Relaxed point defects in Al4GeO8 (C2/m)

Each is one defect in a periodic cell, named by the atoms that it adds and removes. Nearby atoms may have rearranged, and its site needn't be the most stable one. Unless it was free, the lattice is the bulk crystal's, which may come from another functional.

One interstitial Li atom (Al80Ge20LiO160, charge +1), relaxed in r2SCAN:
261
Lattice="0 -14.5549 0 -1.3508 0 -15.0514 11.0536 -7.2774 -7.5312" pbc="T T T"
Al 7.756 -20.38 -20.441
Al 7.756 -17.463 -20.441
Al 7.776 -14.556 -20.431
Al 7.779 -11.644 -20.427
Al 7.776 -8.732 -20.431
O 6.821 -16.004 -20.251
O 6.821 -7.285 -20.252
O 6.822 -18.921 -20.249
O 6.835 -13.1 -20.242
O 6.835 -10.188 -20.242
O 8.992 -20.381 -19.132
O 8.992 -17.461 -19.132
O 9.008 -14.557 -19.124
O 9.01 -11.644 -19.121
O 9.008 -8.73 -19.124
O 5.202 -17.464 -18.512
O 5.211 -14.556 -18.506
O 5.217 -11.644 -18.496
O 5.211 -8.732 -18.506
O 5.202 -5.823 -18.512
Al 9.185 -18.921 -17.823
Al 3.346 -17.467 -17.795
Al 9.212 -16.013 -17.808
Al 3.352 -14.559 -17.78
Al 9.216 -13.101 -17.802
Al 3.36 -11.644 -17.771
Al 9.216 -10.187 -17.802
Al 3.352 -8.729 -17.78
Al 9.212 -7.275 -17.808
Al 3.346 -5.821 -17.795
O 7.375 -18.921 -17.386
O 7.385 -16.016 -17.384
O 7.386 -13.102 -17.385
O 7.386 -10.185 -17.385
O 7.385 -7.271 -17.384
Al 6.432 -17.465 -17.203
Al 6.447 -14.557 -17.196
Al 6.454 -11.644 -17.188
Al 6.448 -8.73 -17.196
Al 6.432 -5.822 -17.203
O 9.617 -20.361 -16.738
O 9.617 -17.482 -16.738
O 3.719 -16.013 -16.714
O 9.591 -14.561 -16.727
O 3.72 -13.101 -16.704
O 9.585 -11.644 -16.724
O 3.72 -10.187 -16.704
O 9.591 -8.726 -16.727
O 3.719 -7.275 -16.714
O 3.719 -4.366 -16.719
O 5.639 -17.466 -15.631
O 5.644 -14.556 -15.627
O -0.234 -13.098 -15.642
O 5.646 -11.644 -15.622
O -0.234 -10.189 -15.642
O 5.644 -8.731 -15.627
O -0.23 -7.278 -15.638
O 5.639 -5.822 -15.631
O -0.229 -4.367 -15.636
O -0.23 -1.455 -15.638
Ge 4.514 -16.011 -15.046
Ge 4.52 -13.101 -15.042
Ge 4.52 -10.186 -15.041
Ge 4.514 -7.276 -15.046
Ge 4.511 -4.366 -15.05
O 9.281 -18.921 -14.488
O 9.255 -16.012 -14.478
O 3.389 -14.553 -14.461
O 9.248 -13.099 -14.473
O 3.393 -11.644 -14.46
O 9.248 -10.188 -14.473
O 3.389 -8.735 -14.461
O 9.255 -7.276 -14.478
O 3.386 -5.823 -14.467
O 3.386 -2.91 -14.467
O 5.306 -16.009 -13.377
O -0.562 -14.56 -13.394
O 5.306 -13.098 -13.369
O -0.567 -11.644 -13.406
O 5.306 -10.189 -13.369
O -0.562 -8.727 -13.394
O 5.305 -7.278 -13.377
O -0.561 -5.821 -13.385
O 5.305 -4.366 -13.382
O -0.561 -2.912 -13.385
Al 8.452 -18.921 -12.922
Al 8.447 -16.01 -12.909
Al 2.58 -14.554 -12.898
Al 8.449 -13.099 -12.904
Al 2.583 -11.644 -12.899
Al 8.449 -10.189 -12.904
Al 2.579 -8.734 -12.897
Al 8.447 -7.278 -12.909
Al 2.582 -5.822 -12.899
Al 2.582 -2.911 -12.899
O 7.51 -17.468 -12.726
O 1.642 -16.01 -12.713
O 7.507 -14.554 -12.711
O 1.64 -13.097 -12.707
O 7.508 -11.644 -12.707
O 1.639 -10.191 -12.706
O 7.508 -8.733 -12.711
O 1.642 -7.278 -12.713
O 7.51 -5.82 -12.726
O 1.643 -4.366 -12.713
Al 5.676 -17.467 -12.305
Al 5.675 -14.557 -12.3
Al -0.205 -13.105 -12.336
Al 5.679 -11.644 -12.297
Al -0.205 -10.182 -12.336
Al 5.675 -8.731 -12.3
Al -0.189 -7.275 -12.31
Al 5.676 -5.82 -12.305
Al -0.187 -4.366 -12.306
Al -0.189 -1.458 -12.31
O 9.687 -18.921 -11.615
O 3.817 -17.464 -11.592
O 9.688 -16.016 -11.608
O 3.81 -14.547 -11.584
O 9.682 -13.101 -11.598
O 3.806 -11.644 -11.574
O 9.682 -10.187 -11.598
O 3.809 -8.74 -11.584
O 9.688 -7.272 -11.608
O 3.817 -5.824 -11.592
O 5.874 -16.004 -10.979
O 0.013 -14.547 -10.993
O 5.867 -13.09 -10.964
O -0.03 -11.644 -11.041
O 5.867 -10.197 -10.964
O 0.013 -8.741 -10.993
O 5.874 -7.283 -10.979
O 0.016 -5.824 -10.985
O 5.878 -4.366 -10.985
O 0.016 -2.909 -10.985
Al 9.883 -20.378 -10.287
Al 9.883 -17.465 -10.287
Al 4.017 -16.011 -10.271
Al 9.889 -14.555 -10.282
Al 4.013 -13.098 -10.275
Al 9.89 -11.644 -10.277
Al 4.013 -10.19 -10.276
Al 9.89 -8.733 -10.282
Al 4.016 -7.277 -10.271
Al 4.021 -4.366 -10.273
O 8.052 -17.467 -9.873
O 2.186 -16.009 -9.866
O 8.055 -14.559 -9.867
O 8.054 -11.644 -9.859
O 8.055 -8.729 -9.867
O 2.186 -7.279 -9.866
O 8.052 -5.822 -9.873
O 2.191 -4.366 -9.864
O 2.167 -13.079 -9.837
Al 1.172 -11.644 -9.782
O 2.168 -10.209 -9.836
Al 7.112 -18.922 -9.682
Al 7.113 -16.012 -9.677
Al 1.241 -14.559 -9.686
Al 7.122 -13.103 -9.681
Al 7.122 -10.184 -9.681
Al 1.241 -8.729 -9.686
Al 7.112 -7.276 -9.677
Al 1.25 -5.82 -9.679
Al 1.25 -2.912 -9.679
O 10.251 -18.921 -9.214
O 4.387 -17.464 -9.192
O 10.256 -16.013 -9.21
O 4.368 -14.544 -9.184
O 10.254 -13.1 -9.201
O 10.254 -10.188 -9.201
O 4.367 -8.743 -9.184
O 10.257 -7.275 -9.21
O 4.387 -5.824 -9.192
O 4.321 -11.644 -9.135
O 6.303 -16.005 -8.109
O 0.457 -14.557 -8.108
O 6.306 -13.104 -8.11
O 0.538 -11.644 -8.115
O 6.306 -10.184 -8.11
O 0.457 -8.731 -8.108
O 6.303 -7.283 -8.109
O 0.453 -5.82 -8.108
O 6.31 -4.367 -8.111
O 0.453 -2.912 -8.108
Li 2.569 -11.636 -7.596
Ge 11.037 -18.921 -7.544
Ge 5.18 -17.47 -7.526
Ge 11.045 -16.008 -7.54
Ge 5.168 -14.567 -7.526
Ge -0.67 -13.112 -7.527
Ge 11.05 -13.099 -7.534
Ge 5.26 -11.644 -7.514
Ge -0.67 -10.175 -7.527
Ge 11.05 -10.189 -7.534
Ge 5.168 -8.721 -7.526
Ge -0.674 -7.269 -7.526
Ge 11.045 -7.28 -7.54
Ge 5.18 -5.818 -7.526
Ge -0.676 -4.366 -7.526
Ge -0.674 -1.463 -7.526
O 9.915 -20.38 -6.957
O 9.915 -17.463 -6.957
O 9.92 -14.555 -6.953
O 9.92 -8.733 -6.953
O 4.047 -16.01 -6.944
O 4.016 -13.061 -6.942
O 9.922 -11.644 -6.95
O 4.015 -10.227 -6.942
O 4.047 -7.278 -6.944
O 4.052 -4.366 -6.945
O 5.972 -17.462 -5.859
O 5.948 -14.537 -5.854
O 0.146 -13.096 -5.872
O 0.146 -10.192 -5.872
O 5.948 -8.751 -5.854
O 0.124 -7.279 -5.861
O 5.972 -5.826 -5.859
O 0.116 -4.366 -5.859
O 0.124 -1.454 -5.861
O 5.988 -11.644 -5.84
Al 3.259 -16.017 -5.367
Al 3.26 -7.271 -5.367
Al 3.257 -4.367 -5.373
Al 3.292 -13.118 -5.321
O 2.337 -11.644 -5.283
Al 3.292 -10.17 -5.32
O 2.329 -14.556 -5.179
O 2.329 -8.732 -5.178
O 2.317 -5.82 -5.186
O 2.317 -2.913 -5.186
Al 6.344 -16.007 -4.779
Al 0.491 -14.557 -4.782
Al 6.368 -13.101 -4.758
Al 0.484 -11.644 -4.778
Al 6.368 -10.187 -4.758
Al 0.491 -8.731 -4.782
Al 6.344 -7.28 -4.779
Al 0.486 -5.821 -4.78
Al 6.344 -4.366 -4.781
Al 0.486 -2.912 -4.78
O 4.494 -16.006 -4.063
O 4.495 -7.282 -4.063
O 4.492 -4.366 -4.067
O 4.511 -13.092 -4.041
O 4.512 -10.196 -4.041
O 0.704 -13.092 -3.472
O 0.704 -10.195 -3.472
O 0.693 -7.28 -3.461
O 0.691 -4.366 -3.459
O 0.694 -1.453 -3.461
O 2.866 -11.644 -2.358
O 2.868 -14.553 -2.337
O 2.868 -8.734 -2.337
O 2.866 -5.822 -2.339
O 2.866 -2.911 -2.339
Al 1.926 -13.099 -2.152
Al 1.926 -10.188 -2.152
Al 1.926 -7.278 -2.153
Al 1.926 -4.367 -2.152
Al 1.927 -1.455 -2.153

One interstitial Ag atom (AgAl32Ge8O64, charge +3), loosely relaxed in r2SCAN:
105
Lattice="5.1891 -5.822 -7.5284 -5.1891 -5.822 7.5284 -6.5399 -5.822 -7.5229" pbc="T T T"
Al -0.212 -10.182 -12.333
O -2.049 -10.191 -11.601
O -0.046 -8.717 -11.059
Al -1.871 -8.71 -10.317
Al -1.801 -11.627 -10.249
O -3.637 -11.635 -9.875
Al 1.189 -8.777 -9.868
O -3.664 -8.722 -9.864
Al -4.595 -13.082 -9.677
Al -4.588 -10.186 -9.701
O -1.425 -10.14 -9.191
O -1.474 -7.276 -9.213
O 0.477 -8.716 -8.195
O -5.393 -15.985 -8.128
O -5.406 -13.087 -8.119
O -5.372 -10.195 -8.12
O -5.414 -7.26 -8.103
Ge -6.49 -17.403 -7.56
Ge -0.715 -10.227 -7.493
Ge -6.415 -8.769 -7.527
Ag 2.263 -7.991 -7.529
Ge -0.789 -7.219 -7.527
O -1.791 -8.726 -6.95
O -1.812 -11.644 -6.925
O -1.83 -5.791 -6.933
O -5.752 -14.546 -5.891
O -5.753 -11.617 -5.87
O 0.149 -10.156 -5.879
O 0.162 -7.287 -5.922
O -5.776 -5.846 -5.864
O -5.731 -8.707 -5.841
Al -2.618 -11.64 -5.354
Al -2.615 -8.725 -5.373
Al -2.616 -5.799 -5.352
Al 3.262 -4.339 -5.397
O 2.355 -8.684 -5.311
O -3.546 -10.179 -5.187
O -3.54 -7.263 -5.191
Al 3.335 -7.208 -5.191
O 2.329 -5.805 -5.19
O -3.566 -4.349 -5.18
O -3.553 -13.097 -5.134
Al -5.407 -13.079 -4.817
Al -5.361 -10.178 -4.764
Al 0.447 -8.72 -4.756
Al 0.488 -5.809 -4.782
Al -5.333 -7.275 -4.736
O -7.249 -13.078 -4.086
O -1.371 -11.637 -4.055
O -7.214 -10.158 -4.059
O -1.366 -8.719 -4.084
O -1.353 -5.822 -4.082
O -7.158 -7.267 -3.996
O -5.179 -11.648 -3.466
O 0.706 -10.171 -3.476
O 0.72 -7.272 -3.489
O -5.154 -5.795 -3.452
O 0.69 -4.341 -3.451
O -5.144 -8.73 -3.438
Al -7.034 -11.628 -2.762
Al -1.173 -10.183 -2.751
Al -1.166 -7.261 -2.753
Al -6.987 -8.727 -2.708
Al -1.151 -4.354 -2.748
O -8.841 -8.71 -2.392
O -8.848 -11.628 -2.338
O -2.993 -10.195 -2.328
O -2.981 -7.268 -2.331
O -2.993 -4.358 -2.341
Al -9.779 -13.083 -2.152
O -3.018 -13.123 -2.217
Al -3.979 -11.612 -2.158
Al -9.776 -10.167 -2.171
Al -3.909 -8.725 -2.13
Al -3.924 -5.826 -2.134
O -0.813 -11.651 -1.653
O -6.641 -10.19 -1.655
O -0.787 -8.725 -1.688
O -0.783 -5.805 -1.678
O -6.641 -7.261 -1.632
O -0.825 -2.875 -1.611
O -4.75 -11.656 -0.573
O -4.724 -8.725 -0.566
O -4.743 -5.804 -0.57
Ge -5.858 -10.161 0.013
Ge -0.006 -8.705 -0.025
Ge -5.847 -7.28 0.024
Ge 0.005 -5.822 -0.016
O -1.109 -10.182 0.567
O -6.986 -8.719 0.596
O -1.129 -7.259 0.563
O -1.106 -4.329 0.57
O -1.14 -1.447 0.665
O -5.07 -10.182 1.674
O -5.064 -7.262 1.686
Al -1.943 -7.259 2.128
Al -7.797 -8.723 2.153
Al -1.874 -4.374 2.156
O -2.87 -8.717 2.328
O -2.861 -5.791 2.326
Al -4.685 -8.726 2.75
Al -4.68 -5.802 2.747
O -6.572 -8.715 3.487
O -4.487 -7.267 4.08
Al -6.299 -7.265 4.752

One interstitial Ag atom (AgAl32Ge8O64, charge -1), loosely relaxed in r2SCAN:
105
Lattice="5.1891 -5.822 -7.5284 -5.1891 -5.822 7.5284 -6.5399 -5.822 -7.5229" pbc="T T T"
Al -0.242 -10.189 -12.31
O -2.082 -10.203 -11.637
O -0.045 -8.746 -11.02
Al -1.884 -11.644 -10.269
Al -1.888 -8.723 -10.258
O -3.726 -11.66 -9.884
O -3.726 -8.735 -9.882
Al 1.274 -8.688 -9.842
Al -4.655 -13.103 -9.67
Al -4.629 -10.197 -9.667
O -1.606 -10.195 -9.244
O -1.599 -7.254 -9.165
O 0.802 -7.702 -8.495
O -5.438 -16.013 -8.072
O -5.452 -13.1 -8.099
O -5.444 -10.203 -8.094
O -5.426 -7.287 -8.093
Ge -0.576 -10.142 -7.614
Ge -6.527 -8.73 -7.504
Ge -0.694 -7.164 -7.535
Ge 5.163 -5.828 -7.518
O -1.755 -11.605 -6.946
O -1.794 -8.608 -6.938
O -1.863 -5.767 -6.902
O -5.791 -14.545 -5.86
O 0.133 -7.279 -5.853
O -5.769 -5.838 -5.856
O -5.791 -11.627 -5.83
O -5.753 -8.748 -5.832
O 0.111 -10.189 -5.726
Al -2.576 -11.625 -5.382
Al -2.599 -8.71 -5.39
Al 3.218 -4.374 -5.384
O -3.58 -13.064 -5.27
Al 3.248 -7.273 -5.343
Al -2.651 -5.804 -5.346
O -3.539 -10.176 -5.187
O -3.574 -7.27 -5.161
O 2.29 -5.832 -5.189
O -3.587 -4.338 -5.179
O 2.332 -8.744 -5.112
Al -5.398 -13.086 -4.763
Al -5.39 -7.288 -4.75
Al 0.453 -5.82 -4.786
Al -5.351 -10.2 -4.718
Al 0.438 -8.736 -4.717
O -7.264 -13.102 -4.058
O -1.339 -11.626 -4.075
O -7.244 -7.287 -4.057
O -1.391 -5.839 -4.061
O -7.21 -10.188 -4.01
O -1.402 -8.736 -4.042
O -5.21 -5.829 -3.466
O -5.199 -11.678 -3.401
O 0.667 -10.18 -3.372
O -5.187 -8.749 -3.424
O 0.646 -7.28 -3.434
O 0.668 -4.385 -3.431
Al -1.17 -4.379 -2.77
O -2.906 -13.111 -2.705
Al -7.041 -11.627 -2.697
Al -1.219 -10.221 -2.728
Al -7.055 -8.717 -2.704
Al -1.207 -7.295 -2.738
O -3.026 -4.396 -2.451
O -3.015 -7.346 -2.375
O -8.898 -11.63 -2.333
O -3.034 -10.302 -2.28
O -8.902 -8.721 -2.329
Al -3.953 -5.882 -2.192
Al -9.808 -13.091 -2.135
Al -9.818 -10.179 -2.104
Al -3.946 -8.819 -2.111
Al -3.961 -11.85 -1.997
O -6.728 -7.265 -1.653
O -0.817 -11.681 -1.646
O -6.786 -10.149 -1.622
O -0.844 -8.747 -1.642
O -0.856 -5.82 -1.638
O -0.836 -2.93 -1.64
O -4.791 -8.722 -0.571
O -4.657 -6.04 -0.621
O -4.844 -11.393 -0.525
Ge -5.948 -10.102 0.036
Ge -0.043 -8.74 0.01
Ge -5.869 -7.251 0.006
Ge -0.023 -5.84 0.015
Ag -3.278 -3.708 0.06
O -1.166 -10.205 0.581
O -7.039 -8.677 0.611
O -1.166 -7.272 0.596
O -1.152 -4.355 0.649
O -1.149 -1.479 0.608
O -5.116 -10.169 1.711
O -5.079 -7.277 1.7
Al -7.822 -8.702 2.18
Al -1.952 -7.288 2.173
O -2.897 -8.739 2.336
Al -1.9 -4.39 2.28
O -2.871 -5.826 2.389
Al -4.723 -8.734 2.748
Al -4.721 -5.819 2.782
O -6.539 -8.766 3.443
O -4.508 -7.291 4.095
Al -6.325 -7.287 4.742

One interstitial Ag atom (AgAl32Ge8O64, charge -3), loosely relaxed in r2SCAN:
105
Lattice="5.1891 -5.822 -7.5284 -5.1891 -5.822 7.5284 -6.5399 -5.822 -7.5229" pbc="T T T"
Al -0.17 -10.197 -12.308
O -2.043 -10.211 -11.61
O -0.028 -8.733 -10.997
Al -1.91 -8.76 -10.32
Al -1.855 -11.65 -10.245
O -3.741 -8.777 -9.931
O -3.699 -11.648 -9.805
Al 1.269 -8.796 -9.792
Al -4.639 -13.099 -9.569
Al -4.673 -10.207 -9.621
O -1.795 -7.287 -9.312
O -1.537 -10.203 -9.197
O 0.697 -9.293 -8.26
O -5.389 -16.027 -8.117
O -5.469 -10.097 -8.08
O -5.391 -7.243 -8.121
O -5.481 -13.143 -8.047
Ge -0.728 -7.281 -7.694
Ge -0.665 -10.237 -7.539
Ag 1.946 -7.509 -7.406
O -1.805 -8.824 -6.966
O -1.794 -5.742 -6.965
O -1.824 -11.672 -6.928
O -5.719 -14.584 -5.865
O -5.391 -11.651 -5.8
O 0.116 -10.189 -5.842
O -5.731 -8.713 -5.846
O -5.658 -5.824 -5.847
O 0.17 -7.287 -5.733
Al -2.668 -11.653 -5.379
Al -2.53 -8.724 -5.381
Al -2.561 -5.817 -5.393
Al 3.251 -4.363 -5.384
Al 3.3 -7.294 -5.256
O -3.497 -7.279 -5.201
O -3.524 -4.373 -5.195
O -3.489 -13.166 -5.11
O -3.485 -10.14 -5.123
O 2.343 -5.827 -5.111
O 2.335 -8.735 -4.959
Al -5.355 -13.111 -4.788
Al -5.325 -10.184 -4.779
Al -5.326 -7.276 -4.762
Al 0.494 -8.727 -4.719
Al 0.487 -5.831 -4.733
O -7.232 -13.082 -4.198
O -1.373 -11.655 -4.093
O -7.206 -10.195 -4.119
O -1.333 -8.716 -4.067
O -1.345 -5.84 -4.095
O -7.183 -7.27 -4.019
O 0.669 -10.21 -3.455
O -5.195 -11.674 -3.377
O -5.16 -8.729 -3.437
O 0.697 -7.267 -3.355
O -5.159 -5.816 -3.427
O 0.676 -4.383 -3.433
Al -7.061 -11.637 -2.813
Al -1.153 -10.196 -2.78
Al -7.024 -8.741 -2.726
Al -1.143 -7.271 -2.718
Al -1.132 -4.372 -2.745
O -2.953 -10.153 -2.463
O -2.944 -4.396 -2.529
O -3.011 -13.102 -2.386
O -8.907 -11.604 -2.432
O -8.86 -8.719 -2.281
O -2.987 -7.275 -2.345
Al -9.771 -13.096 -2.167
Al -3.91 -11.59 -2.165
Al -9.819 -10.163 -2.174
Al -3.91 -8.734 -2.135
Al -3.905 -5.8 -2.119
O -0.81 -11.647 -1.669
O -6.676 -10.197 -1.677
O -0.765 -8.784 -1.705
O -0.837 -5.811 -1.689
O -0.774 -2.846 -1.721
O -6.712 -7.284 -1.647
O -4.417 -11.17 -0.584
O -4.748 -8.656 -0.593
O -4.762 -5.927 -0.583
Ge -11.678 -11.62 0.01
Ge -5.808 -10.167 -0.005
Ge -0.034 -8.761 0
Ge -5.879 -7.292 0.006
Ge -0.024 -2.871 -0.005
Ge -0.211 -5.818 0.181
O -1.399 -7.7 0.511
O -1.539 -3.71 0.522
O -1.1 -10.267 0.602
O -6.99 -8.737 0.578
O -1.065 -1.309 0.678
O -5.078 -10.174 1.712
O -5.075 -7.29 1.68
Al -1.971 -7.292 2.073
Al -1.917 -4.36 2.072
Al -7.744 -8.766 2.158
O -2.889 -5.814 2.285
O -2.897 -8.757 2.412
Al -4.701 -5.822 2.731
Al -4.697 -8.736 2.773
O -6.52 -8.728 3.448
O -4.489 -7.252 4.062
Al -6.335 -7.256 4.738

One interstitial Ag atom (AgAl32Ge8O64, charge -2, atomic moments summing to 0.8 μB), loosely relaxed in r2SCAN:
105
Lattice="5.1891 -5.822 -7.5284 -5.1891 -5.822 7.5284 -6.5399 -5.822 -7.5229" pbc="T T T"
Al -0.238 -10.189 -12.305
O -2.08 -10.205 -11.644
O -0.042 -8.751 -11.006
Al -1.89 -11.647 -10.275
Al -1.892 -8.722 -10.264
O -3.731 -11.668 -9.911
O -3.726 -8.726 -9.917
Al 1.289 -8.693 -9.832
Al -4.657 -13.11 -9.676
Al -4.621 -10.194 -9.679
O -1.636 -10.199 -9.251
O -1.62 -7.253 -9.163
O 0.773 -7.691 -8.513
O -5.431 -16.016 -8.072
O -5.431 -13.151 -8.104
O -5.395 -10.182 -8.104
O -5.406 -7.255 -8.094
Ge -0.583 -10.133 -7.623
Ge -6.517 -8.733 -7.504
Ge -0.712 -7.161 -7.536
Ge 5.172 -5.828 -7.516
O -1.762 -11.611 -6.943
O -1.819 -8.59 -6.931
O -1.874 -5.76 -6.907
O 0.131 -7.28 -5.86
O -5.776 -14.553 -5.85
O -5.757 -11.638 -5.79
O -5.731 -8.742 -5.808
O -5.751 -5.832 -5.846
O 0.11 -10.189 -5.725
Al -2.58 -11.626 -5.38
Al -2.607 -8.707 -5.382
Al 3.217 -4.376 -5.39
O -3.571 -13.07 -5.254
Al 3.244 -7.274 -5.347
Al -2.655 -5.803 -5.349
O -3.532 -10.176 -5.166
O 2.284 -5.829 -5.19
O -3.585 -4.337 -5.179
O 2.324 -8.733 -5.058
O -3.573 -7.266 -5.145
Al -5.393 -13.091 -4.753
Al 0.45 -5.819 -4.789
Al -5.352 -10.202 -4.713
Al 0.437 -8.737 -4.715
Al -5.39 -7.286 -4.745
O -7.261 -13.106 -4.058
O -1.339 -11.627 -4.079
O -7.242 -7.285 -4.058
O -1.389 -5.841 -4.084
O -7.217 -10.189 -4.013
O -1.403 -8.738 -4.044
O -5.211 -5.828 -3.453
O -5.201 -11.681 -3.373
O 0.664 -10.182 -3.37
O -5.191 -8.752 -3.406
O 0.642 -7.284 -3.44
O 0.671 -4.386 -3.446
Al -1.167 -4.383 -2.771
O -2.903 -13.107 -2.696
Al -7.044 -11.627 -2.703
Al -1.217 -10.225 -2.727
Al -7.057 -8.72 -2.708
Al -1.206 -7.3 -2.74
O -3.026 -4.403 -2.474
O -3.017 -7.353 -2.376
O -8.897 -11.627 -2.343
O -3.034 -10.306 -2.272
O -8.897 -8.725 -2.331
Al -3.943 -5.883 -2.185
Al -9.808 -13.088 -2.138
Al -9.818 -10.179 -2.105
Al -3.945 -8.822 -2.105
Al -3.965 -11.852 -1.988
O -0.815 -11.677 -1.652
O -6.736 -7.265 -1.653
O -0.857 -5.833 -1.679
O -0.826 -2.926 -1.671
O -6.79 -10.149 -1.622
O -0.846 -8.757 -1.649
O -4.791 -8.719 -0.568
O -4.663 -6.04 -0.623
O -4.846 -11.388 -0.516
Ge -5.953 -10.097 0.034
Ge -0.038 -8.747 0.012
Ge -5.875 -7.248 0.004
Ge -0.012 -5.846 0.018
Ag -3.28 -3.634 0.083
O -1.161 -10.208 0.582
O -7.048 -8.676 0.607
O -1.178 -7.335 0.601
O -1.158 -4.346 0.647
O -1.147 -1.436 0.613
O -5.119 -10.166 1.705
O -5.081 -7.275 1.695
Al -7.821 -8.706 2.178
Al -1.952 -7.295 2.171
O -2.903 -8.745 2.338
Al -1.913 -4.385 2.265
O -2.872 -5.834 2.406
Al -4.724 -8.733 2.748
Al -4.718 -5.819 2.782
O -6.538 -8.765 3.43
O -4.508 -7.288 4.089
Al -6.322 -7.287 4.742

One interstitial Ag atom (AgAl32Ge8O64, atomic moments summing to 0.9 μB), loosely relaxed in r2SCAN:
105
Lattice="5.1891 -5.822 -7.5284 -5.1891 -5.822 7.5284 -6.5399 -5.822 -7.5229" pbc="T T T"
Al -0.234 -10.173 -12.333
O -2.079 -10.172 -11.644
O -0.037 -8.716 -11.024
Al -1.883 -11.641 -10.295
Al -1.883 -8.705 -10.293
O -3.711 -11.636 -9.886
O -3.711 -8.71 -9.886
Al 1.214 -8.663 -9.776
Al -4.626 -13.094 -9.672
Al -4.628 -10.174 -9.681
O -1.576 -10.174 -9.268
O -1.526 -7.254 -9.191
O 0.516 -8.463 -8.206
O -5.437 -15.994 -8.082
O -5.432 -13.083 -8.106
O -5.43 -10.174 -8.104
O -5.433 -7.263 -8.107
Ge -6.524 -11.643 -7.513
Ge -0.826 -10.172 -7.54
Ge -6.524 -8.704 -7.514
Ge -0.686 -7.24 -7.527
O -1.866 -11.708 -6.933
O -1.869 -8.637 -6.932
O -1.813 -5.795 -6.93
O -5.772 -14.529 -5.872
O -5.772 -5.817 -5.872
O -5.738 -11.621 -5.845
O 0.106 -10.174 -5.754
O -5.738 -8.725 -5.846
O 0.107 -7.265 -5.839
Al 3.24 -7.257 -5.367
Al -2.625 -5.803 -5.372
Al 3.216 -4.351 -5.394
Al -2.619 -11.648 -5.349
Al -2.619 -8.698 -5.348
O -3.572 -13.098 -5.165
O -3.538 -10.173 -5.171
O -3.571 -7.248 -5.164
O 2.292 -5.812 -5.191
O -3.576 -4.352 -5.19
O 2.322 -8.723 -5.132
Al -5.4 -13.083 -4.777
Al -5.399 -7.264 -4.776
Al 0.465 -5.81 -4.775
Al -5.355 -10.173 -4.748
Al 0.456 -8.716 -4.736
O -7.252 -13.07 -4.071
O -7.252 -7.277 -4.071
O -1.39 -5.8 -4.059
O -1.382 -11.631 -4.048
O -7.199 -10.173 -4.009
O -1.381 -8.715 -4.048
O -5.226 -5.808 -3.495
O -5.18 -11.633 -3.437
O 0.672 -10.173 -3.389
O -5.179 -8.713 -3.437
O 0.664 -7.257 -3.435
O 0.664 -4.351 -3.444
Al -1.182 -4.352 -2.76
Al -7.035 -11.628 -2.711
Al -1.181 -10.173 -2.731
Al -7.034 -8.717 -2.71
Al -1.179 -7.259 -2.738
O -2.992 -13.06 -2.405
O -2.993 -7.287 -2.404
O -3.065 -4.352 -2.398
O -8.879 -11.621 -2.326
O -3.005 -10.174 -2.325
O -8.878 -8.725 -2.326
Al -3.976 -5.862 -2.245
Al -9.815 -13.075 -2.144
Al -3.945 -11.626 -2.129
Al -9.815 -10.173 -2.106
Al -3.944 -8.722 -2.13
O -0.824 -11.638 -1.651
O -0.824 -8.708 -1.65
O -6.715 -7.268 -1.662
O -6.692 -10.173 -1.639
O -0.851 -5.787 -1.632
O -0.851 -2.916 -1.633
O -4.678 -6.058 -0.674
O -4.759 -11.589 -0.57
O -4.755 -8.754 -0.571
Ge -0.033 -11.625 0.002
Ge -5.877 -10.169 0.016
Ge -0.034 -8.721 0.003
Ge -5.877 -7.289 0.002
Ag -3.227 -4.346 0.081
O -1.168 -10.173 0.573
O -7.007 -8.729 0.599
O -1.145 -7.244 0.595
O -1.144 -1.458 0.594
O -1.091 -4.352 0.683
O -5.086 -10.174 1.688
O -5.084 -7.258 1.69
Al -7.815 -8.722 2.157
Al -1.95 -7.267 2.162
O -2.898 -8.713 2.338
Al -1.897 -4.351 2.294
O -2.868 -5.801 2.397
Al -4.726 -8.715 2.752
Al -4.733 -5.809 2.793
O -6.58 -8.726 3.469
O -4.525 -7.268 4.093
Al -6.368 -7.266 4.789
